Relaxed structures: R-3m RbTmS2(10-14) on I-42d CuInSe2(110)

4 cells of RbTmS2(10-14) on 3 of CuInSe2(110), with [1-210] along [1-10]; the film is strained by +2.8% and −2.0% in the plane and +0.2% along its normal. The learned potential PET-MAD placed the film on the substrate, for up to three pairs of terminations. DFT then relaxed up to 6 Å on each side of the interface, with the rest of the substrate held and the rest of the film rigid, and the same atoms of each slab alone.

The interface (33 Cu, 33 In, 28 Rb, 56 S, 66 Se and 28 Tm atoms), relaxed in r2SCAN+rVV10:
244
Lattice="4.7131 6.689 0 -16.5965 6.689 0 0 0 56" pbc="T T F"
Se -14.044 7.616 7.138
Se -6.941 7.616 7.138
Se 0.162 7.616 7.138
Se -9.491 4.078 7.305
Se -2.388 4.078 7.305
Se -11.881 10.767 7.305
Cu -4.436 3.074 8.026
In -16.115 6.515 8.009
In -9.012 6.515 8.009
In -1.908 6.515 8.009
Cu -13.929 9.763 8.026
Cu -6.826 9.763 8.026
Cu -13.288 6.815 9.247
Cu -6.184 6.815 9.247
Cu 0.919 6.815 9.247
Se -5.91 4.343 9.35
Se 1.193 4.343 9.35
Se -8.3 11.032 9.35
In -1.187 3.265 9.452
In -10.681 9.954 9.452
In -3.577 9.954 9.452
Se -1.371 0.689 9.582
Se -10.864 7.378 9.582
Se -3.761 7.378 9.582
Se -14.312 7.451 11.351
Se -7.209 7.451 11.351
Se -0.105 7.451 11.351
In -4.744 3.377 11.474
In 2.359 3.377 11.474
Cu -9.502 6.684 11.458
Cu -2.399 6.684 11.458
Cu 4.705 6.684 11.458
In -7.134 10.066 11.474
Se -9.405 4.273 11.608
Se -2.302 4.273 11.608
Se -11.795 10.962 11.608
Se -1.115 0.937 13.399
Se -10.609 7.626 13.399
Se -3.506 7.626 13.399
Cu -8.298 3.344 13.522
Cu -1.195 3.345 13.522
In -13.045 6.689 13.522
In -5.942 6.689 13.522
In 1.161 6.689 13.522
Cu -10.688 10.034 13.522
Se -6.005 4.08 13.646
Se 1.099 4.08 13.646
Se -8.395 10.769 13.646
Se -9.556 4.08 15.445
Se -2.453 4.08 15.445
Se -11.946 10.769 15.445
In 0 0 15.568
Cu -4.747 3.345 15.568
Cu 2.357 3.344 15.568
In -9.493 6.689 15.568
In -2.39 6.689 15.568
Cu -7.137 10.034 15.568
Se -14.16 7.626 15.692
Se -7.057 7.626 15.692
Se 0.046 7.626 15.692
Se -5.862 4.282 17.49
Se 1.241 4.282 17.49
Se -8.252 10.971 17.49
In -8.298 3.344 17.614
In -1.195 3.345 17.614
Cu -13.045 6.689 17.614
Cu -5.942 6.689 17.614
Cu 1.161 6.689 17.614
In -10.688 10.034 17.614
Se -1.258 0.735 17.737
Se -10.751 7.424 17.737
Se -3.648 7.424 17.737
Se -14.303 7.424 19.536
Se -7.2 7.424 19.536
Se -0.096 7.424 19.536
Cu 0 0 19.66
In -4.747 3.345 19.66
In 2.357 3.344 19.66
Cu -9.493 6.689 19.66
Cu -2.39 6.689 19.66
In -7.137 10.034 19.66
Se -9.414 4.282 19.783
Se -2.311 4.282 19.783
Se -11.804 10.971 19.783
Se -1.115 0.937 21.582
Se -10.609 7.626 21.582
Se -3.506 7.626 21.582
Cu -8.298 3.344 21.705
Cu -1.195 3.345 21.705
In -13.045 6.689 21.705
In -5.942 6.689 21.705
In 1.161 6.689 21.705
Cu -10.688 10.034 21.705
Se -6.005 4.08 21.829
Se 1.099 4.08 21.829
Se -8.395 10.769 21.829
Se -2.565 4.136 23.547
Se -11.941 10.733 23.562
Se -9.517 4.072 23.681
Cu -14.19 9.98 23.664
In -11.835 13.314 23.68
In -9.502 6.711 23.805
In -2.455 6.725 23.792
Se -14.153 7.615 23.827
Se -0.048 7.715 23.805
Cu -7.116 9.992 23.772
Cu -4.868 3.457 23.921
Se -7.016 7.567 23.95
In -1.046 3.3 25.462
Se 1.323 4.258 25.545
Cu 1.07 6.614 25.558
Se -8.333 11.026 25.606
Se -1.378 0.757 25.683
In -10.736 10.002 25.75
Cu -13.033 6.742 25.76
In -8.262 3.401 25.885
Cu -6.054 6.66 26.02
Se -10.764 7.426 25.989
Se -3.703 7.444 26.043
Se -5.755 4.22 26.067
Cu -1.92 6.477 27.171
Cu -16.341 6.713 27.156
Se -14.251 7.494 27.647
Se -11.964 11.14 27.701
In -4.146 2.829 27.806
In 2.259 3.342 27.84
Se -1.94 4.162 27.756
Se 0.261 7.015 27.759
In -7.332 10.076 27.796
Se -9.616 4.404 27.905
Se -7.358 7.498 27.893
Cu -9.715 6.884 28.2
Rb -4.716 5.957 29.771
Rb -2.474 9.055 29.973
S -8.252 10.781 30.045
S -10.655 7.455 30.204
S 1.486 3.919 30.336
S -3.92 2.752 30.402
Tm -1.231 3.369 30.646
Tm 1.072 6.661 30.615
Tm -10.338 4.819 30.714
S -1.469 5.976 30.695
Rb -14.111 7.237 30.717
Tm -8.046 8.042 30.654
Rb -11.616 10.661 30.74
S -0.955 0.618 30.807
S -7.741 5.404 30.998
S -5.463 8.819 30.994
S -1.108 3.278 33.306
S -10.626 4.944 33.34
S 1.203 6.571 33.299
S -8.268 8.282 33.321
Tm -0.891 0.574 33.506
Rb -4.487 3.127 33.527
Rb -11.486 8.05 33.514
Tm -7.922 5.549 33.625
Tm -5.585 8.887 33.608
Rb -9.134 11.398 33.568
Tm 1.496 3.908 33.659
Rb -2.114 6.447 33.656
S -14.796 7.9 33.824
S -12.456 11.218 33.824
S -5.315 6.208 33.883
S -2.96 9.551 33.879
S -0.987 0.624 36.288
S 1.37 3.968 36.288
S -8.107 5.64 36.288
S -5.75 8.985 36.288
Rb -1.815 3.767 36.545
Rb -11.292 5.439 36.545
Tm -5.38 6.274 36.542
Rb 0.541 7.111 36.545
Tm -14.856 7.946 36.542
Rb -8.935 8.784 36.545
Tm -3.023 9.618 36.542
Tm -12.5 11.291 36.542
S -5.004 3.565 36.8
S -2.647 6.909 36.8
S -12.124 8.581 36.8
S -9.767 11.926 36.8
S -5.499 6.305 39.246
S -14.975 7.978 39.246
S -3.142 9.65 39.246
S -12.619 11.322 39.246
Rb -1.564 1.087 39.504
Tm -5.129 3.595 39.5
Rb 0.792 4.432 39.504
Rb -8.684 6.104 39.504
Tm -2.772 6.939 39.5
Tm -12.249 8.611 39.5
Rb -6.328 9.449 39.504
Tm -9.892 11.956 39.5
S -2.396 4.23 39.758
S -11.873 5.902 39.758
S -0.039 7.574 39.758
S -9.516 9.247 39.758
S -5.248 3.626 42.204
S -2.891 6.971 42.204
S -12.368 8.643 42.204
S -10.011 11.987 42.204
Rb 1.044 1.752 42.462
Rb -8.433 3.425 42.462
Tm -2.521 4.26 42.459
Rb 3.4 5.097 42.462
Tm -11.998 5.932 42.459
Rb -6.077 6.769 42.462
Tm -0.165 7.604 42.459
Tm -9.641 9.276 42.459
S -2.145 1.55 42.717
S 0.212 4.895 42.717
S -9.265 6.567 42.717
S -6.908 9.912 42.717
S -2.563 4.316 45.242
S -12.04 5.988 45.242
S -0.207 7.66 45.242
S -9.683 9.333 45.242
Tm -2.263 1.603 45.478
Rb -5.767 4.071 45.492
Tm 0.094 4.948 45.478
Tm -9.383 6.62 45.478
Rb -3.41 7.415 45.492
Rb -12.887 9.088 45.492
Tm -7.026 9.965 45.478
Rb -10.53 12.432 45.492
S 0.453 2.194 45.609
S -9.024 3.866 45.609
S 2.81 5.538 45.609
S -6.667 7.21 45.609
S -2.211 1.568 48.238
Tm 0.511 2.153 48.244
Tm -8.966 3.825 48.244
S 0.145 4.913 48.238
Tm 2.868 5.497 48.244
S -9.331 6.585 48.238
Tm -6.609 7.17 48.244
S -6.975 9.93 48.238
S -6.405 4.524 48.696
S -4.048 7.869 48.696
S -13.525 9.541 48.696
S -11.168 12.886 48.696
Rb -3.104 4.7 48.755
Rb -12.58 6.372 48.755
Rb -0.747 8.045 48.755
Rb -10.224 9.717 48.755

The strained slab of R-3m RbTmS2(10-14) alone (28 Rb, 56 S and 28 Tm atoms), relaxed in r2SCAN+rVV10:
112
Lattice="4.7131 6.689 0 -16.5965 6.689 0 0 0 32" pbc="T T F"
Rb -4.702 5.77 6.818
Rb -14.178 7.442 6.807
Rb -2.345 9.114 6.813
Rb -11.822 10.786 6.829
S -3.716 2.572 6.901
S -1.359 5.917 6.902
S -10.836 7.588 6.902
S -8.479 10.933 6.9
S -0.85 0.553 7.365
Tm -1.183 3.29 7.366
S 1.506 3.897 7.365
Tm -10.659 4.962 7.366
S -7.97 5.569 7.365
Tm 1.174 6.634 7.366
Tm -8.303 8.306 7.366
S -5.614 8.914 7.365
S -1.134 3.254 9.938
S -10.61 4.926 9.938
S 1.223 6.599 9.938
S -8.254 8.271 9.938
Tm -0.806 0.521 10.08
Rb -4.422 3.072 10.064
Tm 1.551 3.865 10.08
Tm -7.926 5.537 10.08
Rb -2.064 6.417 10.067
Rb -11.542 8.088 10.066
Tm -5.569 8.882 10.08
Rb -9.185 11.435 10.063
S -5.296 6.19 10.314
S -14.773 7.862 10.314
S -2.94 9.535 10.314
S -12.416 11.207 10.314
S -0.939 0.588 12.789
S 1.418 3.932 12.789
S -8.059 5.604 12.789
S -5.702 8.949 12.789
Rb -1.767 3.731 13.046
Rb -11.244 5.403 13.046
Tm -5.332 6.238 13.043
Rb 0.589 7.075 13.046
Tm -14.808 7.91 13.043
Rb -8.887 8.748 13.046
Tm -2.975 9.582 13.043
Tm -12.452 11.255 13.043
S -4.956 3.529 13.301
S -2.599 6.873 13.301
S -12.076 8.546 13.301
S -9.719 11.89 13.301
S -5.451 6.269 15.747
S -14.928 7.942 15.747
S -3.094 9.614 15.747
S -12.571 11.286 15.747
Rb -1.516 1.052 16.004
Tm -5.081 3.559 16.001
Rb 0.84 4.396 16.004
Rb -8.636 6.068 16.004
Tm -2.724 6.903 16.001
Tm -12.201 8.575 16.001
Rb -6.28 9.413 16.004
Tm -9.844 11.92 16.001
S -2.348 4.194 16.259
S -11.825 5.866 16.259
S 0.009 7.538 16.259
S -9.468 9.211 16.259
S -5.2 3.59 18.705
S -2.843 6.935 18.705
S -12.32 8.607 18.705
S -9.963 11.951 18.705
Rb 1.091 1.717 18.963
Rb -8.385 3.389 18.963
Tm -2.473 4.224 18.959
Rb 3.448 5.061 18.963
Tm -11.95 5.896 18.959
Rb -6.029 6.733 18.963
Tm -0.117 7.568 18.959
Tm -9.593 9.241 18.959
S -2.097 1.514 19.218
S 0.259 4.859 19.218
S -9.217 6.531 19.218
S -6.86 9.876 19.218
S -2.515 4.28 21.742
S -11.992 5.952 21.742
S -0.159 7.624 21.742
S -9.635 9.297 21.742
Tm -2.215 1.568 21.979
Rb -5.719 4.035 21.992
Tm 0.142 4.912 21.979
Tm -9.335 6.584 21.979
Rb -3.362 7.379 21.992
Rb -12.839 9.052 21.992
Tm -6.978 9.929 21.979
Rb -10.482 12.396 21.992
S 0.501 2.158 22.11
S -8.976 3.83 22.11
S 2.857 5.502 22.11
S -6.619 7.175 22.11
S -2.163 1.532 24.739
Tm 0.559 2.117 24.744
Tm -8.918 3.789 24.744
S 0.193 4.877 24.739
Tm 2.915 5.461 24.744
S -9.283 6.549 24.739
Tm -6.561 7.134 24.744
S -6.927 9.894 24.739
S -6.357 4.488 25.197
S -4 7.833 25.197
S -13.477 9.505 25.197
S -11.12 12.85 25.197
Rb -3.056 4.664 25.256
Rb -12.532 6.337 25.256
Rb -0.699 8.009 25.256
Rb -10.176 9.681 25.256
